Relaxed structures from a DFT study of an adlayer of NiCp on Ni/Si-terminated NiSi(010) (axes b < a < c)

They can include metastable forms and reference structures, such as a clean host or a free molecule. Learned potentials proposed many of the starting structures, and made any amorphous part.

A slab (C5H5Ni41Si40), relaxed in rev-vdW-DF2 with the first 32 atoms held:
91
Lattice="11.2008 0 0 -5.6004 10.3126 0 0 0 25" pbc="T T F"
Ni 1.742 0.04 6
Ni 7.342 0.04 6
Si -0.473 0.931 6
Si 5.128 0.931 6
Ni 1.058 2.618 6
Ni 6.659 2.618 6
Si 3.273 3.509 6
Si 8.873 3.509 6
Ni 1.742 5.196 6
Ni 7.343 5.196 6
Si -0.473 6.087 6
Si 5.128 6.087 6
Ni 1.058 7.774 6
Ni 6.659 7.774 6
Si -2.328 8.666 6
Si 3.273 8.666 6
Si 2.328 1.647 7.682
Si 7.928 1.647 7.682
Ni -1.058 2.538 7.682
Ni 4.542 2.538 7.682
Si 0.473 4.225 7.682
Si 6.073 4.225 7.682
Ni -1.742 5.117 7.682
Ni 3.858 5.117 7.682
Si -3.273 6.803 7.682
Si 2.328 6.803 7.682
Ni -1.058 7.695 7.682
Ni 4.542 7.695 7.682
Si 0.473 9.382 7.682
Si 6.073 9.382 7.682
Ni -1.742 10.273 7.682
Ni 3.858 10.273 7.682
Ni 1.76 0.042 9.35
Si 5.143 0.94 9.348
Ni 1.043 2.635 9.348
Si 3.23 3.484 9.309
Ni 1.725 5.208 9.349
Ni 7.372 5.195 9.344
Si 5.193 6.095 9.291
Si 3.247 8.707 9.313
Ni 7.336 0.064 9.37
Si -0.464 0.959 9.351
Ni 6.676 2.646 9.403
Si 8.899 3.519 9.374
Si -0.477 6.093 9.357
Ni 1.038 7.79 9.355
Ni 6.698 7.787 9.402
Si -2.323 8.636 9.381
Ni 3.85 5.118 10.836
Ni 4.556 7.73 10.893
Si 2.347 1.646 11.015
Ni 4.516 2.539 10.977
Si 2.398 6.852 10.961
Si 0.447 9.354 11.042
Si 6.076 9.407 11.036
Ni -1.732 10.259 11.034
Ni 3.895 10.309 11.01
Si 7.961 1.665 11.066
Ni -1.078 2.575 11.109
Si 0.54 4.192 11.079
Si 6.014 4.323 11.057
Ni -1.662 5.102 11.075
Ni -1.082 7.676 11.094
Si -3.44 6.552 11.163
Ni 7.377 0.045 12.539
Ni 6.586 2.683 12.472
Ni 1.962 5.265 12.537
Ni 1.724 0.107 12.583
Si 5.239 0.894 12.638
Ni 1.118 2.632 12.596
Si -0.131 6.098 12.589
Ni 6.543 7.771 12.574
Ni 1.226 7.86 12.565
Si -0.393 0.923 12.694
Si 3.259 3.425 12.682
Si 8.685 3.63 12.687
Si 4.761 6.169 12.684
Si -2.476 8.726 12.674
Si 3.371 8.66 12.704
Ni 6.847 5.204 13.011
Ni -2.215 6.553 13.17
C 8.934 3.926 14.596
C 7.453 4.2 14.821
C -1.629 5.268 14.842
H 6.736 3.406 15.035
H -0.586 5.361 15.142
C 7.267 5.565 15.103
H 9.369 3.09 15.163
C -2.63 6.223 15.15
H 6.353 6.016 15.486
H -2.456 7.177 15.647

A slab (C5H5Ni41Si40), relaxed in rev-vdW-DF2 with the first 32 atoms held:
91
Lattice="11.2008 0 0 -5.6004 10.3126 0 0 0 25" pbc="T T F"
Ni 1.742 0.04 6
Ni 7.342 0.04 6
Si -0.473 0.931 6
Si 5.128 0.931 6
Ni 1.058 2.618 6
Ni 6.659 2.618 6
Si 3.273 3.509 6
Si 8.873 3.509 6
Ni 1.742 5.196 6
Ni 7.343 5.196 6
Si -0.473 6.087 6
Si 5.128 6.087 6
Ni 1.058 7.774 6
Ni 6.659 7.774 6
Si -2.328 8.666 6
Si 3.273 8.666 6
Si 2.328 1.647 7.682
Si 7.928 1.647 7.682
Ni -1.058 2.538 7.682
Ni 4.542 2.538 7.682
Si 0.473 4.225 7.682
Si 6.073 4.225 7.682
Ni -1.742 5.117 7.682
Ni 3.858 5.117 7.682
Si -3.273 6.803 7.682
Si 2.328 6.803 7.682
Ni -1.058 7.695 7.682
Ni 4.542 7.695 7.682
Si 0.473 9.382 7.682
Si 6.073 9.382 7.682
Ni -1.742 10.273 7.682
Ni 3.858 10.273 7.682
Ni 7.347 0.039 9.348
Si -0.425 0.946 9.316
Ni 6.637 2.633 9.335
Si 8.847 3.511 9.323
Si -0.434 6.11 9.319
Si -2.333 8.681 9.339
Ni 1.749 0.045 9.359
Si 5.123 0.946 9.361
Ni 1.085 2.646 9.39
Si 3.298 3.531 9.378
Ni 1.769 5.202 9.358
Ni 7.326 5.207 9.366
Si 5.095 6.079 9.397
Ni 1.074 7.795 9.389
Ni 6.638 7.772 9.357
Si 3.275 8.639 9.37
Ni -1.713 5.128 10.915
Ni 3.876 10.295 10.939
Si 7.958 1.675 10.974
Ni -1.068 2.534 10.966
Si 6.084 4.204 11.036
Si 0.45 4.272 11.041
Si -3.244 6.831 10.993
Ni -1.07 7.726 11.01
Si 6.041 9.333 11.027
Si 0.463 9.409 11.047
Ni -1.722 10.274 11.046
Si 2.35 1.623 11.052
Ni 4.522 2.55 11.076
Si 2.305 6.726 11.064
Ni 4.499 7.664 11.056
Ni 3.903 5.091 11.189
Ni 7.337 0.159 12.549
Ni 0.999 2.63 12.484
Ni 7.506 5.211 12.481
Ni 1.059 7.828 12.546
Ni 1.702 0.036 12.554
Ni 6.731 2.654 12.553
Si -0.513 6.112 12.647
Ni 6.633 7.722 12.574
Si -0.441 0.877 12.667
Si 5.217 0.948 12.681
Si 8.887 3.447 12.664
Si 3.133 3.462 12.73
Si -2.439 8.612 12.687
Si 3.297 8.942 12.735
Ni 1.61 5.204 12.773
Si 5.387 5.755 12.945
Ni 3.397 6.842 13.196
C 3.611 3.923 14.544
C 2.329 4.72 14.722
C 4.745 4.949 14.66
C 2.674 6.083 15.043
H 1.43 4.248 15.125
C 4.086 6.236 15.062
H 3.72 3.061 15.219
H 5.606 4.626 15.258
H 1.965 6.806 15.445
H 4.613 7.054 15.553

A slab (C5H5Ni41Si40), relaxed in rev-vdW-DF2 with the first 32 atoms held:
91
Lattice="11.2008 0 0 -5.6004 10.3126 0 0 0 25" pbc="T T F"
Ni 1.742 0.04 6
Ni 7.342 0.04 6
Si -0.473 0.931 6
Si 5.128 0.931 6
Ni 1.058 2.618 6
Ni 6.659 2.618 6
Si 3.273 3.509 6
Si 8.873 3.509 6
Ni 1.742 5.196 6
Ni 7.343 5.196 6
Si -0.473 6.087 6
Si 5.128 6.087 6
Ni 1.058 7.774 6
Ni 6.659 7.774 6
Si -2.328 8.666 6
Si 3.273 8.666 6
Si 2.328 1.647 7.682
Si 7.928 1.647 7.682
Ni -1.058 2.538 7.682
Ni 4.542 2.538 7.682
Si 0.473 4.225 7.682
Si 6.073 4.225 7.682
Ni -1.742 5.117 7.682
Ni 3.858 5.117 7.682
Si -3.273 6.803 7.682
Si 2.328 6.803 7.682
Ni -1.058 7.695 7.682
Ni 4.542 7.695 7.682
Si 0.473 9.382 7.682
Si 6.073 9.382 7.682
Ni -1.742 10.273 7.682
Ni 3.858 10.273 7.682
Ni 1.759 0.027 9.339
Si 5.172 0.911 9.312
Si -0.425 0.961 9.303
Ni 6.66 2.642 9.32
Si 3.245 3.55 9.327
Ni 7.353 0.034 9.354
Ni 1.056 2.656 9.359
Si 8.883 3.53 9.359
Ni 1.724 5.226 9.395
Ni 7.349 5.214 9.376
Si -0.479 6.094 9.368
Si 5.105 6.118 9.384
Ni 1.052 7.777 9.378
Ni 6.669 7.774 9.368
Si -2.308 8.648 9.373
Si 3.259 8.623 9.371
Ni 9.466 0.008 10.889
Ni 4.539 2.516 10.899
Si 2.349 1.614 10.976
Si 7.92 1.681 10.991
Ni -1.074 2.526 11.04
Si 6.027 4.224 11
Si 6.041 9.38 11.008
Ni -1.7 10.277 10.991
Si 0.489 4.21 11.102
Ni -1.703 5.107 11.081
Ni 3.856 5.091 11.053
Si -3.235 6.809 11.051
Si 2.299 6.794 11.118
Ni -1.033 7.706 11.108
Ni 4.509 7.701 11.091
Si 0.507 9.375 11.082
Ni 1.711 0.079 12.541
Ni 1.077 2.552 12.542
Ni 6.616 2.669 12.549
Ni 7.366 5.191 12.513
Ni 7.291 0.202 12.58
Si -0.322 6.093 12.632
Ni 6.673 7.833 12.57
Si 10.734 0.845 12.706
Si 5.097 0.977 12.706
Si 3.27 3.27 12.666
Si 8.772 3.438 12.672
Ni 1.838 5.061 12.746
Si 5.315 6.008 12.716
Si -2.414 8.708 12.65
Ni 1.135 7.924 12.761
Si 3.381 9.047 12.754
Ni 3.369 6.876 13.236
C 1.046 5.171 14.644
C -0.22 5.987 14.564
C 0.246 7.399 14.748
C 2.168 6.057 14.868
H -0.427 8.24 14.913
H 1.023 4.144 15.012
C 1.631 7.421 14.954
H -1.097 5.644 15.127
H 2.183 8.274 15.344
H 3.059 5.733 15.413

A slab (C5H5Ni41Si40), relaxed in rev-vdW-DF2 with the first 32 atoms held:
91
Lattice="11.2008 0 0 -5.6004 10.3126 0 0 0 25" pbc="T T F"
Ni 1.742 0.04 6
Ni 7.342 0.04 6
Si -0.473 0.931 6
Si 5.128 0.931 6
Ni 1.058 2.618 6
Ni 6.659 2.618 6
Si 3.273 3.509 6
Si 8.873 3.509 6
Ni 1.742 5.196 6
Ni 7.343 5.196 6
Si -0.473 6.087 6
Si 5.128 6.087 6
Ni 1.058 7.774 6
Ni 6.659 7.774 6
Si -2.328 8.666 6
Si 3.273 8.666 6
Si 2.328 1.647 7.682
Si 7.928 1.647 7.682
Ni -1.058 2.538 7.682
Ni 4.542 2.538 7.682
Si 0.473 4.225 7.682
Si 6.073 4.225 7.682
Ni -1.742 5.117 7.682
Ni 3.858 5.117 7.682
Si -3.273 6.803 7.682
Si 2.328 6.803 7.682
Ni -1.058 7.695 7.682
Ni 4.542 7.695 7.682
Si 0.473 9.382 7.682
Si 6.073 9.382 7.682
Ni -1.742 10.273 7.682
Ni 3.858 10.273 7.682
Ni 1.758 0.044 9.342
Ni 7.346 0.05 9.346
Si 5.153 0.943 9.332
Si -0.46 0.953 9.345
Ni 1.042 2.636 9.339
Si 3.243 3.503 9.325
Ni 7.369 5.199 9.35
Si 5.176 6.098 9.318
Si 3.26 8.687 9.327
Ni 6.676 2.642 9.388
Si 8.897 3.523 9.376
Ni 1.721 5.207 9.375
Si -0.499 6.09 9.387
Ni 1.042 7.779 9.364
Ni 6.682 7.792 9.381
Si -2.326 8.639 9.376
Ni 3.87 5.123 10.916
Si 7.95 1.622 11.034
Si 2.345 1.652 10.997
Ni 4.515 2.527 10.982
Si 6.036 4.276 11.04
Si 2.401 6.85 10.989
Ni 4.563 7.735 10.957
Si -5.11 9.412 11.04
Si 0.45 9.376 11.024
Ni -1.729 10.274 10.99
Ni 3.897 10.289 11.003
Ni -1.085 2.541 11.098
Si 0.492 4.176 11.062
Ni -1.714 5.09 11.14
Si -3.339 6.701 11.094
Ni -1.086 7.692 11.093
Ni 6.587 2.622 12.462
Ni 1.89 5.232 12.499
Ni 1.73 0.133 12.583
Ni 7.344 0.055 12.558
Ni 1.113 2.625 12.579
Si -0.165 6.086 12.591
Si 5.032 6.13 12.642
Ni 6.627 7.823 12.582
Ni 1.186 7.863 12.56
Si -0.401 0.908 12.701
Si 5.181 0.865 12.688
Si 3.252 3.438 12.67
Si 8.69 3.493 12.697
Si 3.322 8.684 12.706
Ni 7.128 5.18 12.819
Si -2.376 8.842 12.752
Ni -2.204 6.699 13.204
C 8.977 3.7 14.697
C 7.744 4.546 14.788
C -1.116 4.574 14.993
C -3.029 5.893 15.02
H 8.975 2.669 15.069
H 6.781 4.143 15.105
H -0.076 4.255 15.062
C -1.579 5.894 15.146
H 7.518 6.679 15.392
H -0.978 6.722 15.522

A slab (C10H10Ni42Si40), relaxed in rev-vdW-DF2 with the first 32 atoms held:
102
Lattice="11.2008 0 0 -5.6004 10.3126 0 0 0 25" pbc="T T F"
Ni 1.742 0.04 6
Ni 7.342 0.04 6
Si -0.473 0.931 6
Si 5.128 0.931 6
Ni 1.058 2.618 6
Ni 6.659 2.618 6
Si 3.273 3.509 6
Si 8.873 3.509 6
Ni 1.742 5.196 6
Ni 7.343 5.196 6
Si -0.473 6.087 6
Si 5.128 6.087 6
Ni 1.058 7.774 6
Ni 6.659 7.774 6
Si -2.328 8.666 6
Si 3.273 8.666 6
Si 2.328 1.647 7.682
Si 7.928 1.647 7.682
Ni -1.058 2.538 7.682
Ni 4.542 2.538 7.682
Si 0.473 4.225 7.682
Si 6.073 4.225 7.682
Ni -1.742 5.117 7.682
Ni 3.858 5.117 7.682
Si -3.273 6.803 7.682
Si 2.328 6.803 7.682
Ni -1.058 7.695 7.682
Ni 4.542 7.695 7.682
Si 0.473 9.382 7.682
Si 6.073 9.382 7.682
Ni -1.742 10.273 7.682
Ni 3.858 10.273 7.682
Ni 1.776 0.027 9.343
Si -0.41 0.959 9.312
Si 3.244 3.468 9.345
Ni 7.363 5.199 9.337
Si 5.194 6.105 9.285
Ni 1.027 7.795 9.332
Si 3.229 8.68 9.28
Ni 7.319 0.057 9.371
Si 5.112 0.93 9.376
Ni 1.073 2.641 9.403
Ni 6.657 2.641 9.402
Si 8.897 3.538 9.355
Ni 1.734 5.211 9.351
Si -0.478 6.111 9.354
Ni 6.711 7.795 9.427
Si -2.304 8.64 9.401
Ni 3.835 5.152 10.852
Si 2.396 6.899 10.939
Ni 4.564 7.731 10.887
Ni 3.894 10.276 10.858
Si 8.027 1.68 10.984
Ni 4.516 2.535 11.03
Si 5.995 4.334 11.047
Ni -1.644 5.128 11.043
Si 0.471 9.319 11.045
Si 2.248 1.466 11.086
Ni -1.037 2.591 11.055
Si 0.536 4.235 11.088
Si -5.096 9.445 11.089
Ni -1.72 10.206 11.126
Si -3.46 6.525 11.165
Ni -1.108 7.704 11.156
Ni 6.695 2.708 12.397
Ni 7.508 0.046 12.464
Si 5.441 0.909 12.549
Ni 1.889 5.362 12.53
Si 10.572 0.92 12.636
Ni 1.061 2.588 12.569
Si 3.214 3.645 12.6
Si 8.741 3.667 12.645
Si -0.188 6.163 12.621
Ni 6.579 7.774 12.564
Ni 1.25 7.877 12.584
Si 4.784 6.222 12.71
Si 3.407 8.629 12.721
Si -2.421 8.758 12.897
Ni 1.408 0.013 13.022
Ni 6.782 5.153 13.047
Ni 3.41 1.522 13.143
Ni -2.303 6.45 13.16
C 8.942 3.878 14.568
C -2.057 9.375 14.734
C 7.445 4.065 14.796
C -1.694 5.247 14.844
C 4.097 0.455 14.851
C -3.55 9.57 14.946
H 6.776 3.225 14.983
C 1.782 0.626 15.112
C 3.036 1.368 15.117
H 9.411 3.046 15.113
C 7.184 5.409 15.115
H 5.123 0.62 15.182
H -0.662 5.388 15.167
C -2.75 6.139 15.15
H -4.234 8.764 15.208
H 0.832 1.046 15.44
H -1.546 8.651 15.384
H 6.254 5.795 15.529
H 3.145 2.357 15.562
H -2.633 7.079 15.685

A slab (C10H10Ni42Si40), relaxed in rev-vdW-DF2 with the first 32 atoms held:
102
Lattice="11.2008 0 0 -5.6004 10.3126 0 0 0 25" pbc="T T F"
Ni 1.742 0.04 6
Ni 7.342 0.04 6
Si -0.473 0.931 6
Si 5.128 0.931 6
Ni 1.058 2.618 6
Ni 6.659 2.618 6
Si 3.273 3.509 6
Si 8.873 3.509 6
Ni 1.742 5.196 6
Ni 7.343 5.196 6
Si -0.473 6.087 6
Si 5.128 6.087 6
Ni 1.058 7.774 6
Ni 6.659 7.774 6
Si -2.328 8.666 6
Si 3.273 8.666 6
Si 2.328 1.647 7.682
Si 7.928 1.647 7.682
Ni -1.058 2.538 7.682
Ni 4.542 2.538 7.682
Si 0.473 4.225 7.682
Si 6.073 4.225 7.682
Ni -1.742 5.117 7.682
Ni 3.858 5.117 7.682
Si -3.273 6.803 7.682
Si 2.328 6.803 7.682
Ni -1.058 7.695 7.682
Ni 4.542 7.695 7.682
Si 0.473 9.382 7.682
Si 6.073 9.382 7.682
Ni -1.742 10.273 7.682
Ni 3.858 10.273 7.682
Ni 7.36 0.037 9.343
Si -0.461 0.944 9.345
Si 5.149 0.956 9.342
Ni 6.649 2.636 9.341
Si 8.839 3.479 9.32
Ni 1.768 5.193 9.336
Ni 7.331 5.207 9.348
Si -0.409 6.101 9.294
Si -2.352 8.705 9.32
Ni 1.725 0.06 9.386
Ni 1.07 2.645 9.399
Si 3.297 3.518 9.365
Si 5.127 6.1 9.358
Ni 1.095 7.787 9.402
Ni 6.637 7.795 9.361
Si 3.272 8.623 9.383
Ni -1.753 5.127 10.832
Ni -1.037 7.74 10.916
Si 7.934 1.633 11.018
Si 2.378 1.675 11.045
Ni -1.088 2.519 10.996
Si -3.201 6.861 10.965
Si 6.013 9.367 11.048
Ni 3.85 10.25 10.992
Ni -1.698 10.307 10.991
Ni 4.534 2.567 11.091
Si 6.135 4.192 11.068
Si 0.41 4.305 11.051
Ni 3.939 5.093 11.056
Si 2.18 6.557 11.141
Ni 4.497 7.687 11.123
Si 0.502 9.405 11.055
Ni 1.77 0.067 12.49
Ni 0.985 2.649 12.46
Ni 7.545 5.268 12.525
Ni 7.335 0.104 12.624
Ni 6.718 2.643 12.594
Si 8.858 3.447 12.648
Si 5.457 6.099 12.582
Ni 0.995 7.753 12.57
Ni 6.809 7.868 12.555
Si -0.41 0.865 12.713
Si 5.223 0.918 12.663
Si 3.08 3.616 12.664
Si -0.806 6.17 12.669
Si -2.259 8.69 12.692
Si 3.216 8.741 12.837
Ni 1.237 5.167 13.012
Ni 3.362 6.504 13.152
Ni 9.279 0.137 14.19
C 3.331 3.889 14.576
C 1.849 4.16 14.809
C 3.966 5.233 14.819
H 1.134 3.363 15.018
H 3.768 3.05 15.137
H 5.011 5.326 15.116
C 1.662 5.524 15.096
C 2.966 6.185 15.132
H 0.749 5.972 15.484
H 9.447 2.702 15.576
H 3.142 7.134 15.636
H 7.094 1.384 15.7
C 9.318 1.635 15.738
C 8.082 0.945 15.811
C 10.372 0.67 15.896
H 0.239 0.881 15.896
C 2.759 9.87 16.025
H 2.006 9.09 16.12
C 4.176 9.701 16.099
H 4.716 8.772 16.265

A slab (C10H10Ni42Si40), relaxed in rev-vdW-DF2 with the first 32 atoms held:
102
Lattice="11.2008 0 0 -5.6004 10.3126 0 0 0 25" pbc="T T F"
Ni 1.742 0.04 6
Ni 7.342 0.04 6
Si -0.473 0.931 6
Si 5.128 0.931 6
Ni 1.058 2.618 6
Ni 6.659 2.618 6
Si 3.273 3.509 6
Si 8.873 3.509 6
Ni 1.742 5.196 6
Ni 7.343 5.196 6
Si -0.473 6.087 6
Si 5.128 6.087 6
Ni 1.058 7.774 6
Ni 6.659 7.774 6
Si -2.328 8.666 6
Si 3.273 8.666 6
Si 2.328 1.647 7.682
Si 7.928 1.647 7.682
Ni -1.058 2.538 7.682
Ni 4.542 2.538 7.682
Si 0.473 4.225 7.682
Si 6.073 4.225 7.682
Ni -1.742 5.117 7.682
Ni 3.858 5.117 7.682
Si -3.273 6.803 7.682
Si 2.328 6.803 7.682
Ni -1.058 7.695 7.682
Ni 4.542 7.695 7.682
Si 0.473 9.382 7.682
Si 6.073 9.382 7.682
Ni -1.742 10.273 7.682
Ni 3.858 10.273 7.682
Ni 7.356 0.031 9.323
Si 5.141 0.935 9.335
Si -0.432 0.974 9.317
Ni 6.658 2.624 9.346
Ni 1.751 0.037 9.352
Ni 1.065 2.651 9.374
Si 3.275 3.529 9.35
Si 8.894 3.53 9.374
Ni 1.743 5.206 9.388
Ni 7.346 5.211 9.373
Si -0.472 6.113 9.361
Si 5.096 6.102 9.386
Ni 1.066 7.789 9.4
Ni 6.652 7.785 9.367
Si 3.288 8.622 9.375
Si -2.308 8.666 9.369
Si 5.991 4.202 10.939
Ni 3.875 10.291 10.878
Si 2.357 1.622 10.994
Si 7.979 1.663 10.966
Ni 4.519 2.502 11.031
Si 2.386 6.792 11.03
Si -3.213 6.851 10.986
Si 0.473 9.445 11.033
Si 6.044 9.353 11.032
Ni -1.709 10.276 11.032
Ni -1.09 2.533 11.102
Si 0.459 4.211 11.064
Ni -1.691 5.122 11.051
Ni 3.86 5.064 11.126
Ni -1.053 7.747 11.106
Ni 4.54 7.668 11.091
Ni 7.346 5.197 12.345
Ni 1.688 0.089 12.537
Ni 1.049 2.569 12.487
Ni 6.709 2.676 12.456
Ni 1.197 7.935 12.528
Ni 7.35 0.176 12.551
Si -0.189 6.152 12.553
Ni 6.672 7.726 12.572
Si 10.724 0.825 12.709
Si 5.218 0.957 12.71
Si 3.193 3.372 12.71
Ni 1.793 5.174 12.654
Si 8.83 3.557 12.775
Si -2.395 8.823 12.793
Si 3.47 9.094 12.848
Si 5.303 5.784 12.866
Ni 3.407 6.953 13.233
Ni -2.167 6.675 13.295
C 3.621 3.922 14.508
C -1.695 3.959 14.631
C 4.748 4.949 14.593
C 2.342 4.731 14.654
C -1.176 5.38 14.69
H -0.97 3.183 14.918
H -0.12 5.556 14.901
C 2.698 6.084 15.026
C 4.11 6.228 15.05
H 1.456 4.244 15.068
H 5.642 4.609 15.124
H 3.725 3.095 15.229
C -2.178 6.191 15.319
C 8.249 4.023 15.423
H 1.995 6.802 15.451
H 7.61 3.155 15.593
H 4.647 7.024 15.566
C 7.961 5.313 15.764
H -1.977 7.163 15.773
H 7.077 5.655 16.3

A slab (C10H10Ni42Si40), relaxed in rev-vdW-DF2 with the first 32 atoms held:
102
Lattice="11.2008 0 0 -5.6004 10.3126 0 0 0 25" pbc="T T F"
Ni 1.742 0.04 6
Ni 7.342 0.04 6
Si -0.473 0.931 6
Si 5.128 0.931 6
Ni 1.058 2.618 6
Ni 6.659 2.618 6
Si 3.273 3.509 6
Si 8.873 3.509 6
Ni 1.742 5.196 6
Ni 7.343 5.196 6
Si -0.473 6.087 6
Si 5.128 6.087 6
Ni 1.058 7.774 6
Ni 6.659 7.774 6
Si -2.328 8.666 6
Si 3.273 8.666 6
Si 2.328 1.647 7.682
Si 7.928 1.647 7.682
Ni -1.058 2.538 7.682
Ni 4.542 2.538 7.682
Si 0.473 4.225 7.682
Si 6.073 4.225 7.682
Ni -1.742 5.117 7.682
Ni 3.858 5.117 7.682
Si -3.273 6.803 7.682
Si 2.328 6.803 7.682
Ni -1.058 7.695 7.682
Ni 4.542 7.695 7.682
Si 0.473 9.382 7.682
Si 6.073 9.382 7.682
Ni -1.742 10.273 7.682
Ni 3.858 10.273 7.682
Ni 1.725 0.042 9.337
Ni 7.377 0.033 9.34
Si 5.2 0.944 9.292
Si 3.25 3.545 9.318
Si -0.448 6.105 9.334
Ni 6.64 7.791 9.349
Si -2.365 8.634 9.302
Si -0.477 0.938 9.358
Ni 1.041 2.637 9.37
Ni 6.692 2.637 9.402
Si 8.871 3.481 9.382
Ni 1.74 5.221 9.359
Ni 7.348 5.202 9.37
Si 5.135 6.119 9.351
Ni 1.082 7.804 9.391
Si 3.306 8.667 9.383
Ni -1.742 10.259 10.819
Si 2.406 1.66 10.939
Ni 4.556 2.576 10.931
Si 0.447 4.243 11.041
Ni -1.731 5.122 10.998
Ni 3.882 5.155 10.986
Si -3.237 6.833 11.006
Ni -1.07 7.696 10.979
Si 7.794 1.423 11.129
Ni -1.069 2.533 11.083
Si 6.062 4.257 11.056
Si 2.339 6.814 11.068
Ni 4.515 7.709 11.137
Si 6.124 9.335 11.066
Si 0.431 9.467 11.057
Ni 3.928 10.251 11.075
Ni 1.942 0.081 12.517
Ni 1.203 2.684 12.489
Ni 7.333 5.297 12.55
Ni 0.997 7.842 12.5
Si -0.145 0.928 12.575
Ni 6.58 2.603 12.557
Ni 1.766 5.223 12.597
Ni 6.72 7.791 12.592
Si 4.811 0.961 12.656
Si 3.32 3.474 12.661
Si 8.741 3.612 12.655
Si -0.38 6.056 12.652
Si -2.326 8.578 12.707
Si 3.113 8.765 12.707
Si 5.171 6.077 12.77
Ni 6.892 0.044 12.995
Ni 8.988 1.442 13.156
Ni 3.773 5.016 14.172
C 3.369 9.15 14.602
C 9.598 0.191 14.819
C 1.886 9.416 14.827
H 1.169 8.624 15.047
H 10.637 0.288 15.135
C 7.293 0.47 15.091
C 8.59 1.14 15.131
H 3.813 8.341 15.194
H 6.373 0.92 15.462
H 8.758 2.094 15.63
H 3.734 2.595 15.736
C 3.74 3.679 15.824
H 1.546 4.18 15.843
H 5.93 4.188 15.845
C 2.578 4.519 15.888
C 4.892 4.512 15.885
C 3.01 5.869 15.997
C 4.441 5.871 15.98
H 2.363 6.737 16.075
H 5.09 6.74 16.06

A slab (C15H15Ni43Si40), relaxed in rev-vdW-DF2 with the first 32 atoms held:
113
Lattice="11.2008 0 0 -5.6004 10.3126 0 0 0 25" pbc="T T F"
Ni 1.742 0.04 6
Ni 7.342 0.04 6
Si -0.473 0.931 6
Si 5.128 0.931 6
Ni 1.058 2.618 6
Ni 6.659 2.618 6
Si 3.273 3.509 6
Si 8.873 3.509 6
Ni 1.742 5.196 6
Ni 7.343 5.196 6
Si -0.473 6.087 6
Si 5.128 6.087 6
Ni 1.058 7.774 6
Ni 6.659 7.774 6
Si -2.328 8.666 6
Si 3.273 8.666 6
Si 2.328 1.647 7.682
Si 7.928 1.647 7.682
Ni -1.058 2.538 7.682
Ni 4.542 2.538 7.682
Si 0.473 4.225 7.682
Si 6.073 4.225 7.682
Ni -1.742 5.117 7.682
Ni 3.858 5.117 7.682
Si -3.273 6.803 7.682
Si 2.328 6.803 7.682
Ni -1.058 7.695 7.682
Ni 4.542 7.695 7.682
Si 0.473 9.382 7.682
Si 6.073 9.382 7.682
Ni -1.742 10.273 7.682
Ni 3.858 10.273 7.682
Ni 1.77 0.038 9.349
Si -0.413 0.964 9.31
Si 3.239 3.459 9.337
Ni 1.727 5.2 9.349
Ni 7.377 5.19 9.331
Si 5.212 6.116 9.276
Ni 1.026 7.794 9.34
Si 3.234 8.68 9.286
Ni 7.318 0.059 9.369
Si 5.106 0.937 9.376
Ni 1.064 2.64 9.402
Ni 6.665 2.639 9.391
Si 8.918 3.52 9.377
Si -0.479 6.102 9.354
Ni 6.709 7.807 9.42
Si -2.31 8.649 9.398
Ni 3.846 5.149 10.812
Si 2.408 6.876 10.908
Ni 4.57 7.741 10.915
Ni 3.893 10.28 10.852
Si 8.018 1.678 10.984
Ni 4.522 2.547 11.019
Si 6.011 4.335 11.034
Ni -1.653 5.109 11.047
Si 0.451 9.348 11.031
Si 2.264 1.516 11.08
Ni -1.041 2.54 11.13
Si 0.519 4.199 11.094
Si -3.423 6.557 11.128
Ni -1.091 7.704 11.133
Si -5.109 9.459 11.093
Ni -1.746 10.223 11.13
Ni 6.695 2.719 12.403
Ni 7.476 0.057 12.473
Si 5.435 0.92 12.535
Ni 1.875 5.35 12.497
Ni 6.613 7.766 12.546
Ni 1.242 7.859 12.512
Ni 1.082 2.591 12.605
Si 3.272 3.701 12.622
Si -0.192 6.147 12.601
Si 8.758 3.645 12.67
Si 4.824 6.179 12.678
Si 3.39 8.636 12.676
Si 10.561 0.872 12.773
Ni 1.512 0.039 12.916
Si -2.365 8.765 12.892
Ni 6.825 5.159 13.022
Ni -2.291 6.479 13.145
Ni 3.449 1.592 13.155
Ni 3.637 10.144 14.284
C 8.948 3.925 14.582
C -1.978 9.41 14.714
C 4.159 0.499 14.836
C 7.452 4.14 14.798
C -1.67 5.291 14.834
C -3.473 9.592 14.891
H 6.757 3.321 14.985
C 1.839 0.644 15.057
C 3.083 1.397 15.108
H 9.404 3.103 15.147
C 7.212 5.492 15.097
C -2.713 6.202 15.136
H -4.158 8.776 15.111
H 5.176 0.678 15.186
H -0.637 5.42 15.16
H 0.875 1.051 15.353
H -1.476 8.694 15.381
H 6.282 5.9 15.491
H 1.15 9.262 15.489
H 3.174 2.376 15.58
H -2.582 7.139 15.672
H 3.321 7.701 15.805
C 2.146 9.614 15.75
H 7.495 1.525 15.908
C 3.3 8.783 15.912
C 8.14 0.653 15.951
C 9.541 0.66 16.235
C 4.407 9.62 16.223
H 5.418 9.292 16.443
H 10.136 1.535 16.486
